Relaxed structures: Fm-3m TaC(100) on R-3c Ni3C(10-14)

6 cells of TaC(100) on 2 of Ni3C(10-14), with [001] along [1-210]; the film is strained by +2.1% and +1.2% in the plane and −0.2% along its normal. The learned potential PET-MAD placed the film on the substrate, for up to three pairs of terminations. DFT then relaxed up to 6 Å on each side of the interface, with the rest of the substrate held and the rest of the film rigid, and the same atoms of each slab alone.

The interface (56 C, 60 Ni and 36 Ta atoms), relaxed in r2SCAN+rVV10:
152
Lattice="4.548 0 0 0 13.5238 0 0 0 38.4" pbc="T T F"
C 2.329 1.636 7.057
C 2.219 5.019 7.057
C 2.329 8.398 7.057
C 2.219 11.781 7.057
Ni 2.936 3.353 7.192
Ni 1.607 6.735 7.193
Ni 2.936 10.115 7.192
Ni 1.607 13.497 7.193
Ni 3.823 0.936 7.843
Ni 0.729 4.316 7.843
Ni 3.823 7.698 7.843
Ni 0.729 11.078 7.843
Ni 1.504 2.004 8.663
Ni 3.047 5.387 8.66
Ni 1.504 8.766 8.663
Ni 3.047 12.149 8.66
C 0 1.304 9.512
Ni 3.759 2.994 9.541
C 0 4.684 9.511
Ni 0.788 6.374 9.545
C 0.001 8.066 9.512
Ni 3.759 9.756 9.541
C 0 11.446 9.511
Ni 0.788 13.136 9.545
Ni 3.016 0.603 10.315
Ni 1.534 3.985 10.314
Ni 3.016 7.365 10.315
Ni 1.534 10.747 10.314
Ni 0.742 1.667 11.186
Ni 3.806 5.046 11.186
Ni 0.742 8.429 11.186
Ni 3.806 11.808 11.186
C 2.274 0.966 11.984
Ni 3.067 2.656 11.984
C 2.274 4.347 11.984
Ni 1.481 6.037 11.984
C 2.274 7.728 11.984
Ni 3.067 9.418 11.984
C 2.274 11.109 11.984
Ni 1.481 12.799 11.984
Ni 3.808 0.272 12.792
Ni 0.741 3.653 12.792
Ni 3.808 7.034 12.792
Ni 0.741 10.415 12.792
Ni 1.476 8.055 13.647
Ni 3.025 11.487 13.644
Ni 1.598 1.339 13.683
Ni 3.018 4.7 13.651
Ni 3.821 2.3 14.444
Ni 3.708 9.093 14.432
C 0.11 0.638 14.497
C 0.031 3.997 14.467
Ni 0.756 5.707 14.454
C 4.428 7.367 14.465
C 4.53 10.784 14.465
Ni 0.84 12.446 14.482
Ni 1.54 10.06 15.187
Ni 3.121 13.465 15.234
Ni 1.517 3.293 15.38
Ni 2.899 6.693 15.355
Ni 3.696 4.466 16.018
Ni 0.626 7.832 16.054
Ni 3.77 11.146 16.125
Ni 0.949 0.904 16.184
Ni 3.297 2.013 16.873
C 2.204 10.36 16.855
C 2.707 0.198 16.972
Ni 1.27 5.258 16.992
C 1.952 7.009 17.005
Ni 2.932 8.603 17.016
Ni 1.649 12.164 16.968
C 2.375 3.701 17.066
Ni 0.592 9.875 17.602
Ni 1.06 2.862 18.006
Ni 4.089 12.967 18.184
Ni 3.741 4.118 18.356
Ni 2.951 6.392 18.42
Ni 0.677 7.563 18.414
Ni 1.965 0.719 18.53
Ni 2.898 10.581 18.514
C 0.192 3.47 19.992
C 2.512 5.728 20.18
C 0.28 8.028 20.226
C 0.189 12.518 20.151
Ta 0.135 1.236 20.295
C 2.439 1.234 20.281
Ta 2.415 3.439 20.318
Ta 0.26 5.708 20.272
Ta 2.555 8.08 20.287
Ta 0.261 10.289 20.265
C 2.512 10.263 20.3
Ta 2.453 12.483 20.317
C 0.183 1.237 22.422
Ta 0.189 3.484 22.434
C 2.464 3.489 22.427
C 0.23 5.746 22.407
Ta 2.514 5.747 22.399
Ta 0.245 8.003 22.418
C 2.521 8.003 22.415
C 0.231 10.255 22.421
Ta 0.196 12.514 22.444
C 2.474 12.508 22.442
Ta 2.454 1.232 22.456
Ta 2.51 10.259 22.469
Ta 0.207 1.242 24.628
C 0.209 3.493 24.642
Ta 2.483 3.495 24.628
Ta 0.219 5.736 24.618
C 2.494 5.745 24.643
Ta 2.495 7.995 24.634
Ta 0.221 10.254 24.643
Ta 2.485 12.503 24.647
C 2.475 1.237 24.665
C 0.223 7.994 24.65
C 2.498 10.252 24.67
C 0.205 12.508 24.659
C 0.214 1.236 26.869
Ta 2.488 1.236 26.869
Ta 0.214 3.49 26.869
C 2.488 3.49 26.869
C 0.214 5.744 26.869
Ta 2.488 5.744 26.869
Ta 0.214 7.998 26.869
C 2.488 7.998 26.869
C 0.214 10.252 26.869
Ta 2.488 10.252 26.869
Ta 0.214 12.506 26.869
C 2.488 12.506 26.869
Ta 0.214 1.235 29.035
Ta 2.488 3.489 29.035
Ta 0.214 5.743 29.035
Ta 2.488 7.997 29.035
Ta 0.214 10.251 29.035
Ta 2.488 12.505 29.035
C 2.487 1.234 29.107
C 0.213 3.488 29.107
C 2.487 5.742 29.107
C 0.213 7.996 29.107
C 2.487 10.25 29.107
C 0.213 12.504 29.107
Ta 2.491 1.238 31.157
Ta 0.217 3.492 31.157
Ta 2.491 5.745 31.157
Ta 0.217 7.999 31.157
Ta 2.491 10.253 31.157
Ta 0.217 12.507 31.157
C 0.216 1.235 31.368
C 2.49 3.489 31.368
C 0.216 5.743 31.368
C 2.49 7.997 31.368
C 0.216 10.251 31.368
C 2.49 12.505 31.368

The slab of R-3c Ni3C(10-14) alone (20 C and 60 Ni atoms), relaxed in r2SCAN+rVV10:
80
Lattice="4.548 0 0 0 13.5238 0 0 0 25.6" pbc="T T F"
C 2.329 1.636 7.127
C 2.219 5.019 7.127
C 2.329 8.398 7.127
C 2.219 11.781 7.127
Ni 2.936 3.353 7.262
Ni 1.607 6.735 7.263
Ni 2.936 10.115 7.262
Ni 1.607 13.497 7.263
Ni 3.823 0.936 7.912
Ni 0.729 4.316 7.913
Ni 3.823 7.698 7.912
Ni 0.729 11.078 7.913
Ni 1.504 2.004 8.733
Ni 3.047 5.387 8.73
Ni 1.504 8.766 8.733
Ni 3.047 12.149 8.73
C 0 1.304 9.582
Ni 3.759 2.994 9.611
C 0 4.684 9.581
Ni 0.788 6.374 9.615
C 0.001 8.066 9.582
Ni 3.759 9.756 9.611
C 0 11.446 9.581
Ni 0.788 13.136 9.615
Ni 3.016 0.603 10.385
Ni 1.534 3.985 10.383
Ni 3.016 7.365 10.385
Ni 1.534 10.747 10.383
Ni 0.742 1.667 11.256
Ni 3.806 5.046 11.256
Ni 0.742 8.429 11.256
Ni 3.806 11.808 11.256
C 2.274 0.966 12.054
Ni 3.067 2.656 12.054
C 2.274 4.347 12.054
Ni 1.481 6.037 12.054
C 2.274 7.728 12.054
Ni 3.067 9.418 12.054
C 2.274 11.109 12.054
Ni 1.481 12.799 12.054
Ni 3.808 0.272 12.862
Ni 0.741 3.653 12.862
Ni 3.808 7.034 12.862
Ni 0.741 10.415 12.862
Ni 1.522 1.33 13.727
Ni 3.026 4.71 13.727
Ni 1.522 8.091 13.727
Ni 3.026 11.472 13.727
C 4.529 0.617 14.53
Ni 3.753 2.317 14.519
C 0.02 3.997 14.53
Ni 0.795 5.698 14.519
C 4.528 7.378 14.53
Ni 3.753 9.079 14.519
C 0.02 10.759 14.53
Ni 0.795 12.46 14.519
Ni 1.56 3.339 15.356
Ni 2.988 6.719 15.355
Ni 1.56 10.101 15.355
Ni 2.988 13.481 15.354
Ni 0.75 0.991 16.158
Ni 3.799 4.372 16.158
Ni 0.749 7.753 16.158
Ni 3.799 11.134 16.158
Ni 3.107 1.967 17.033
Ni 1.441 5.348 17.036
Ni 3.106 8.729 17.033
Ni 1.442 12.11 17.034
C 2.279 0.292 17.12
C 2.27 3.673 17.123
C 2.279 7.053 17.121
C 2.269 10.435 17.122
Ni 0.769 2.927 17.766
Ni 3.779 6.31 17.766
Ni 0.768 9.689 17.765
Ni 3.78 13.072 17.766
Ni 1.197 0.692 18.475
Ni 3.356 4.075 18.474
Ni 1.196 7.455 18.475
Ni 3.354 10.836 18.474

The strained slab of Fm-3m TaC(100) alone (36 C and 36 Ta atoms), relaxed in r2SCAN+rVV10:
72
Lattice="4.548 0 0 0 13.5238 0 0 0 25.6" pbc="T T F"
C 2.505 1.202 7.2
C 0.231 3.456 7.2
C 2.505 5.71 7.2
C 0.231 7.964 7.2
C 2.505 10.218 7.2
C 0.231 12.472 7.2
Ta 0.231 1.202 7.384
Ta 2.505 3.456 7.384
Ta 0.231 5.71 7.384
Ta 2.505 7.964 7.384
Ta 0.231 10.218 7.384
Ta 2.505 12.472 7.384
C 0.231 1.202 9.446
C 2.505 3.456 9.446
C 0.231 5.71 9.446
C 2.505 7.964 9.446
C 0.231 10.218 9.446
C 2.505 12.472 9.446
Ta 2.505 1.202 9.498
Ta 0.231 3.456 9.498
Ta 2.505 5.71 9.498
Ta 0.231 7.964 9.498
Ta 2.505 10.218 9.498
Ta 0.231 12.472 9.498
Ta 0.231 1.202 11.654
C 2.505 1.203 11.7
C 0.231 3.457 11.7
Ta 2.505 3.457 11.654
Ta 0.231 5.71 11.654
C 2.505 5.711 11.7
C 0.231 7.965 11.7
Ta 2.505 7.964 11.654
Ta 0.231 10.218 11.654
C 2.505 10.219 11.7
C 0.231 12.473 11.7
Ta 2.505 12.472 11.654
C 0.231 1.202 13.905
Ta 2.505 1.202 13.905
Ta 0.231 3.456 13.905
C 2.505 3.456 13.905
C 0.231 5.71 13.905
Ta 2.505 5.71 13.905
Ta 0.231 7.964 13.905
C 2.505 7.964 13.905
C 0.231 10.218 13.905
Ta 2.505 10.218 13.905
Ta 0.231 12.472 13.905
C 2.505 12.472 13.905
Ta 0.231 1.201 16.07
C 2.503 1.201 16.142
C 0.23 3.454 16.142
Ta 2.505 3.455 16.07
Ta 0.231 5.709 16.07
C 2.503 5.708 16.142
C 0.23 7.963 16.142
Ta 2.505 7.963 16.07
Ta 0.231 10.217 16.07
C 2.503 10.216 16.142
C 0.23 12.47 16.142
Ta 2.505 12.471 16.07
Ta 2.508 1.204 18.192
Ta 0.234 3.458 18.192
Ta 2.508 5.712 18.192
Ta 0.234 7.966 18.192
Ta 2.508 10.22 18.192
Ta 0.234 12.473 18.192
C 0.233 1.201 18.403
C 2.507 3.455 18.403
C 0.233 5.709 18.403
C 2.507 7.963 18.403
C 0.233 10.217 18.403
C 2.507 12.471 18.403

The interface (56 C, 60 Ni and 36 Ta atoms), relaxed in r2SCAN+rVV10:
152
Lattice="4.548 0 0 0 13.5238 0 0 0 38.4" pbc="T T F"
Ni 1.585 2.009 7.15
Ni 2.967 5.391 7.15
Ni 1.585 8.771 7.15
Ni 2.967 12.153 7.15
C 0.004 1.337 7.627
C 4.545 4.717 7.629
C 0.004 8.098 7.627
C 4.545 11.479 7.629
Ni 3.804 3.026 7.76
Ni 0.745 6.407 7.758
Ni 3.804 9.788 7.76
Ni 0.745 13.169 7.758
Ni 3.052 0.65 8.478
Ni 1.5 4.032 8.477
Ni 3.052 7.412 8.478
Ni 1.5 10.793 8.477
Ni 0.706 1.657 9.403
Ni 3.844 5.037 9.405
Ni 0.706 8.419 9.403
Ni 3.844 11.799 9.405
C 2.271 0.989 10.161
Ni 3.044 2.677 10.183
C 2.278 4.371 10.161
Ni 1.502 6.058 10.182
C 2.271 7.751 10.161
Ni 3.044 9.439 10.183
C 2.278 11.132 10.161
Ni 1.502 12.82 10.182
Ni 3.798 0.284 10.977
Ni 0.751 3.665 10.977
Ni 3.798 7.046 10.977
Ni 0.751 10.427 10.977
Ni 1.534 1.338 11.84
Ni 3.014 4.719 11.84
Ni 1.534 8.1 11.84
Ni 3.014 11.481 11.84
C 0 0.644 12.648
Ni 3.755 2.334 12.648
C 0 4.025 12.648
Ni 0.793 5.715 12.648
C 0 7.406 12.648
Ni 3.755 9.096 12.648
C 0 10.787 12.648
Ni 0.793 12.477 12.648
Ni 1.521 3.295 13.38
Ni 3.007 6.74 13.455
Ni 1.55 10.115 13.506
Ni 3.028 13.444 13.482
Ni 0.735 0.957 14.318
Ni 3.771 4.402 14.286
Ni 0.726 7.78 14.333
Ni 3.858 11.157 14.341
C 2.218 3.676 15.018
Ni 1.47 5.397 15.045
Ni 3.028 1.981 15.056
C 2.249 7.096 15.136
C 2.278 0.288 15.159
Ni 3.086 8.768 15.185
C 2.36 10.478 15.203
Ni 1.519 12.131 15.254
Ni 0.662 3.001 15.815
Ni 3.786 6.366 15.892
Ni 0.847 9.749 15.984
Ni 3.814 13.165 16.03
Ni 2.86 3.972 16.709
Ni 1.4 0.774 16.751
Ni 3.319 10.878 16.826
Ni 1.608 7.367 16.887
C 4.423 3.471 17.427
Ni 0.798 5.033 17.449
C 0.004 6.662 17.543
Ni 3.642 1.808 17.552
Ni 3.946 8.387 17.606
C 4.535 0.096 17.708
C 0.225 10.045 17.703
Ni 1.246 2.641 18.33
Ni 3.115 5.746 18.317
Ni 1.946 9.537 18.282
Ni 0.593 11.853 18.274
Ni 2.827 13.245 18.367
Ta 0.507 0.505 20.009
C 2.78 0.486 20.138
C 0.573 2.775 20.138
C 2.84 5.044 20.121
C 2.7 9.511 20.124
Ta 2.888 2.816 20.218
Ta 0.567 5.083 20.198
C 0.51 7.285 20.25
Ta 2.732 7.334 20.244
Ta 0.399 9.468 20.232
C 0.452 11.753 20.198
Ta 2.741 11.663 20.255
C 0.514 0.505 22.302
Ta 2.783 0.505 22.313
Ta 0.557 2.747 22.339
C 2.821 2.757 22.336
C 0.536 5.02 22.341
Ta 2.807 5.031 22.366
Ta 0.494 7.275 22.429
C 2.769 7.271 22.374
C 0.471 9.522 22.382
Ta 2.741 9.514 22.416
Ta 0.492 11.791 22.373
C 2.756 11.778 22.364
Ta 0.507 0.515 24.575
C 2.78 0.507 24.577
C 0.516 2.758 24.578
Ta 2.791 2.759 24.551
Ta 0.513 5.004 24.562
C 2.787 5.013 24.591
C 0.504 7.264 24.626
Ta 2.777 7.264 24.582
Ta 0.494 9.526 24.585
C 2.767 9.527 24.606
C 0.5 11.783 24.59
Ta 2.776 11.783 24.569
C 0.505 0.507 26.81
Ta 2.779 0.507 26.81
Ta 0.505 2.761 26.81
C 2.779 2.761 26.81
C 0.505 5.014 26.81
Ta 2.779 5.014 26.81
Ta 0.505 7.269 26.81
C 2.779 7.269 26.81
C 0.505 9.522 26.81
Ta 2.779 9.522 26.81
Ta 0.505 11.776 26.81
C 2.779 11.776 26.81
Ta 0.505 0.505 28.975
C 2.777 0.505 29.047
C 0.503 2.759 29.047
Ta 2.779 2.759 28.975
Ta 0.505 5.013 28.975
C 2.777 5.013 29.047
C 0.503 7.267 29.047
Ta 2.779 7.267 28.975
Ta 0.505 9.521 28.975
C 2.777 9.521 29.047
C 0.503 11.775 29.047
Ta 2.779 11.775 28.975
Ta 2.782 0.508 31.097
Ta 0.508 2.762 31.097
Ta 2.782 5.016 31.097
Ta 0.508 7.27 31.097
Ta 2.782 9.524 31.097
Ta 0.508 11.778 31.097
C 0.507 0.506 31.308
C 2.781 2.76 31.308
C 0.507 5.014 31.308
C 2.781 7.268 31.308
C 0.507 9.522 31.308
C 2.781 11.776 31.308

The slab of R-3c Ni3C(10-14) alone (20 C and 60 Ni atoms), relaxed in r2SCAN+rVV10:
80
Lattice="4.548 0 0 0 13.5238 0 0 0 24" pbc="T T F"
Ni 1.585 2.009 6.504
Ni 2.967 5.391 6.504
Ni 1.585 8.771 6.504
Ni 2.967 12.153 6.504
C 0.004 1.337 6.98
C 4.545 4.717 6.983
C 0.004 8.098 6.98
C 4.545 11.479 6.983
Ni 3.804 3.026 7.113
Ni 0.745 6.407 7.111
Ni 3.804 9.788 7.113
Ni 0.745 13.169 7.111
Ni 3.052 0.65 7.832
Ni 1.5 4.032 7.831
Ni 3.052 7.412 7.832
Ni 1.5 10.793 7.831
Ni 0.706 1.657 8.757
Ni 3.844 5.037 8.758
Ni 0.706 8.419 8.757
Ni 3.844 11.799 8.758
C 2.271 0.989 9.514
Ni 3.044 2.677 9.537
C 2.278 4.371 9.514
Ni 1.502 6.058 9.535
C 2.271 7.751 9.514
Ni 3.044 9.439 9.537
C 2.278 11.132 9.514
Ni 1.502 12.82 9.535
Ni 3.798 0.284 10.33
Ni 0.751 3.665 10.331
Ni 3.798 7.046 10.33
Ni 0.751 10.427 10.331
Ni 1.534 1.338 11.193
Ni 3.014 4.719 11.193
Ni 1.534 8.1 11.193
Ni 3.014 11.481 11.193
C 0 0.644 12.001
Ni 3.755 2.334 12.001
C 0 4.025 12.001
Ni 0.793 5.715 12.001
C 0 7.406 12.001
Ni 3.755 9.096 12.001
C 0 10.787 12.001
Ni 0.793 12.477 12.001
Ni 1.534 3.326 12.793
Ni 3.014 6.707 12.793
Ni 1.534 10.088 12.793
Ni 3.014 13.469 12.793
Ni 0.752 0.998 13.673
Ni 3.797 4.378 13.673
Ni 0.752 7.76 13.673
Ni 3.796 11.14 13.673
C 2.281 0.285 14.482
Ni 3.047 1.981 14.46
C 2.268 3.665 14.482
Ni 1.502 5.362 14.46
C 2.281 7.046 14.482
Ni 3.047 8.743 14.46
C 2.267 10.427 14.482
Ni 1.502 12.124 14.46
Ni 0.694 3.021 15.234
Ni 3.854 6.402 15.234
Ni 0.694 9.783 15.234
Ni 3.854 13.164 15.234
Ni 1.502 0.613 16.169
Ni 3.045 3.993 16.169
Ni 1.502 7.375 16.169
Ni 3.046 10.755 16.169
Ni 3.805 1.635 16.868
Ni 0.743 5.016 16.867
Ni 3.805 8.397 16.867
Ni 0.743 11.778 16.867
C 0.003 3.32 17.033
C 4.545 6.701 17.032
C 0.003 10.082 17.033
C 4.545 13.463 17.032
Ni 1.571 2.646 17.51
Ni 2.977 6.027 17.509
Ni 1.571 9.408 17.51
Ni 2.977 12.788 17.509

The interface (56 C, 60 Ni and 36 Ta atoms), relaxed in r2SCAN+rVV10:
152
Lattice="4.548 0 0 0 13.5238 0 0 0 38.4" pbc="T T F"
Ni 3.479 0.908 7.048
Ni 1.071 4.288 7.048
Ni 3.479 7.67 7.048
Ni 1.071 11.05 7.048
Ni 1.525 2.062 7.768
Ni 3.025 5.443 7.766
Ni 1.525 8.824 7.768
Ni 3.025 12.205 7.766
C 0.007 1.329 8.411
C 4.543 4.71 8.41
C 0.007 8.091 8.411
C 4.543 11.472 8.41
Ni 3.724 3.028 8.482
Ni 0.825 6.408 8.481
Ni 3.724 9.79 8.482
Ni 0.825 13.17 8.481
Ni 3.03 0.623 9.362
Ni 1.52 4.005 9.361
Ni 3.03 7.385 9.362
Ni 1.52 10.767 9.361
Ni 0.715 1.656 10.168
Ni 3.833 5.036 10.168
Ni 0.715 8.418 10.168
Ni 3.833 11.798 10.168
C 2.256 0.989 10.989
Ni 3.063 2.671 10.999
C 2.292 4.371 10.989
Ni 1.483 6.052 10.999
C 2.256 7.751 10.989
Ni 3.063 9.433 10.999
C 2.292 11.133 10.989
Ni 1.483 12.814 10.999
Ni 3.795 0.28 11.8
Ni 0.754 3.661 11.8
Ni 3.795 7.042 11.8
Ni 0.754 10.423 11.8
Ni 1.534 1.338 12.658
Ni 3.014 4.719 12.658
Ni 1.534 8.1 12.658
Ni 3.014 11.481 12.658
C 0 0.644 13.466
Ni 3.755 2.334 13.466
C 0 4.025 13.466
Ni 0.793 5.715 13.466
C 0 7.406 13.466
Ni 3.755 9.096 13.466
C 0 10.787 13.466
Ni 0.793 12.477 13.466
Ni 2.962 6.75 14.192
Ni 1.562 10.129 14.264
Ni 2.984 13.491 14.266
Ni 1.506 3.376 14.38
Ni 3.736 4.417 15.059
Ni 0.747 7.836 15.108
Ni 3.759 11.11 15.134
Ni 0.725 1.035 15.168
Ni 3.023 1.986 15.79
C 2.255 7.121 15.846
C 2.22 0.356 16.006
C 2.244 10.541 15.958
C 2.427 3.707 16.111
Ni 1.468 5.309 16.064
Ni 3.076 8.86 16.237
Ni 1.393 12.205 16.295
Ni 3.79 6.321 16.469
Ni 0.699 9.787 16.614
Ni 3.688 12.949 16.573
Ni 1.51 7.387 17.494
Ni 1.661 2.908 17.589
Ni 4.009 4.07 17.556
Ni 4.293 1.402 17.735
C 0.367 5.801 17.828
C 0.41 13.151 17.832
C 4.081 9.403 17.952
Ni 2.041 0.427 18.237
Ni 4.472 11.404 18.391
Ni 2.02 5.216 18.48
Ni 3.946 7.549 18.5
Ni 2.289 9.617 18.486
C 0.199 2.84 18.842
Ta 4.433 0.317 20.16
C 2.172 0.442 20.175
Ta 2.178 2.728 20.215
C 4.455 2.734 20.227
Ta 4.403 5.122 20.181
C 2.163 4.986 20.297
C 4.398 7.262 20.319
C 2.086 9.489 20.333
Ta 4.4 9.486 20.262
Ta 2.135 11.737 20.321
C 4.41 11.704 20.276
Ta 2.09 7.254 20.353
Ta 2.155 0.493 22.42
C 4.433 0.476 22.373
C 2.163 2.728 22.381
Ta 4.447 2.724 22.406
Ta 2.138 4.974 22.443
C 4.419 4.989 22.405
C 2.137 11.751 22.423
C 2.12 7.24 22.46
Ta 4.388 7.256 22.499
Ta 2.129 9.5 22.486
C 4.401 9.496 22.469
Ta 4.41 11.751 22.483
Ta 4.42 0.496 24.628
Ta 2.14 2.725 24.636
C 4.419 2.733 24.648
Ta 4.414 4.966 24.648
C 2.143 0.486 24.653
C 2.138 4.981 24.67
Ta 2.132 7.239 24.667
C 4.411 7.235 24.688
C 2.128 9.501 24.692
Ta 4.413 9.509 24.681
Ta 2.139 11.761 24.651
C 4.412 11.758 24.676
Ta 2.139 0.48 26.885
C 4.413 0.48 26.885
C 2.139 2.734 26.885
Ta 4.413 2.734 26.885
Ta 2.139 4.988 26.885
C 4.413 4.988 26.885
C 2.139 7.242 26.885
Ta 4.413 7.242 26.885
Ta 2.139 9.496 26.885
C 4.413 9.496 26.885
C 2.139 11.75 26.885
Ta 4.413 11.75 26.885
C 2.138 0.479 29.123
Ta 4.413 0.479 29.051
Ta 2.139 2.733 29.051
C 4.412 2.733 29.123
C 2.138 4.987 29.123
Ta 4.413 4.987 29.051
Ta 2.139 7.241 29.051
C 4.412 7.241 29.123
C 2.138 9.495 29.123
Ta 4.413 9.495 29.051
Ta 2.139 11.749 29.051
C 4.412 11.749 29.123
Ta 2.142 0.482 31.172
Ta 4.416 2.736 31.172
Ta 2.142 4.99 31.172
Ta 4.416 7.244 31.172
Ta 2.142 9.498 31.172
Ta 4.416 11.752 31.172
C 4.415 0.48 31.384
C 2.141 2.734 31.384
C 4.415 4.988 31.384
C 2.141 7.242 31.384
C 4.415 9.496 31.384
C 2.141 11.75 31.384

The slab of R-3c Ni3C(10-14) alone (20 C and 60 Ni atoms), relaxed in r2SCAN+rVV10:
80
Lattice="4.548 0 0 0 13.5238 0 0 0 25.6" pbc="T T F"
Ni 3.479 0.908 7.127
Ni 1.071 4.288 7.126
Ni 3.479 7.67 7.127
Ni 1.071 11.05 7.126
Ni 1.525 2.062 7.846
Ni 3.025 5.443 7.845
Ni 1.525 8.824 7.846
Ni 3.025 12.205 7.845
C 0.007 1.329 8.489
C 4.543 4.71 8.488
C 0.007 8.091 8.489
C 4.543 11.472 8.488
Ni 3.724 3.028 8.56
Ni 0.825 6.408 8.56
Ni 3.724 9.79 8.56
Ni 0.825 13.17 8.56
Ni 3.03 0.623 9.44
Ni 1.52 4.005 9.44
Ni 3.03 7.385 9.44
Ni 1.52 10.767 9.44
Ni 0.715 1.656 10.247
Ni 3.833 5.036 10.246
Ni 0.715 8.418 10.247
Ni 3.833 11.798 10.246
C 2.256 0.989 11.067
Ni 3.063 2.671 11.078
C 2.292 4.371 11.067
Ni 1.483 6.052 11.078
C 2.256 7.751 11.067
Ni 3.063 9.433 11.078
C 2.292 11.133 11.067
Ni 1.483 12.814 11.078
Ni 3.795 0.28 11.878
Ni 0.754 3.661 11.879
Ni 3.795 7.042 11.878
Ni 0.754 10.423 11.879
Ni 1.534 1.338 12.736
Ni 3.014 4.719 12.736
Ni 1.534 8.1 12.736
Ni 3.014 11.481 12.736
C 0 0.644 13.544
Ni 3.755 2.334 13.544
C 0 4.025 13.544
Ni 0.793 5.715 13.544
C 0 7.406 13.544
Ni 3.755 9.096 13.544
C 0 10.787 13.544
Ni 0.793 12.477 13.544
Ni 1.536 3.327 14.342
Ni 3.012 6.707 14.342
Ni 1.536 10.088 14.342
Ni 3.012 13.469 14.342
Ni 0.737 1.012 15.216
Ni 3.811 4.393 15.216
Ni 0.737 7.774 15.216
Ni 3.811 11.155 15.216
C 2.264 0.299 16.02
Ni 3.065 1.991 15.992
C 2.284 3.68 16.02
Ni 1.483 5.372 15.992
C 2.264 7.061 16.02
Ni 3.065 8.753 15.992
C 2.284 10.442 16.02
Ni 1.483 12.134 15.992
Ni 0.768 2.996 16.857
Ni 3.78 6.377 16.857
Ni 0.768 9.758 16.857
Ni 3.78 13.138 16.857
Ni 1.54 0.683 17.679
Ni 3.009 4.064 17.679
Ni 1.54 7.445 17.679
Ni 3.009 10.826 17.679
Ni 3.892 1.648 18.325
Ni 0.656 5.029 18.325
Ni 3.893 8.41 18.325
Ni 0.655 11.791 18.325
C 4.491 3.365 18.463
C 0.057 6.746 18.463
C 4.491 10.127 18.463
C 0.057 13.508 18.463
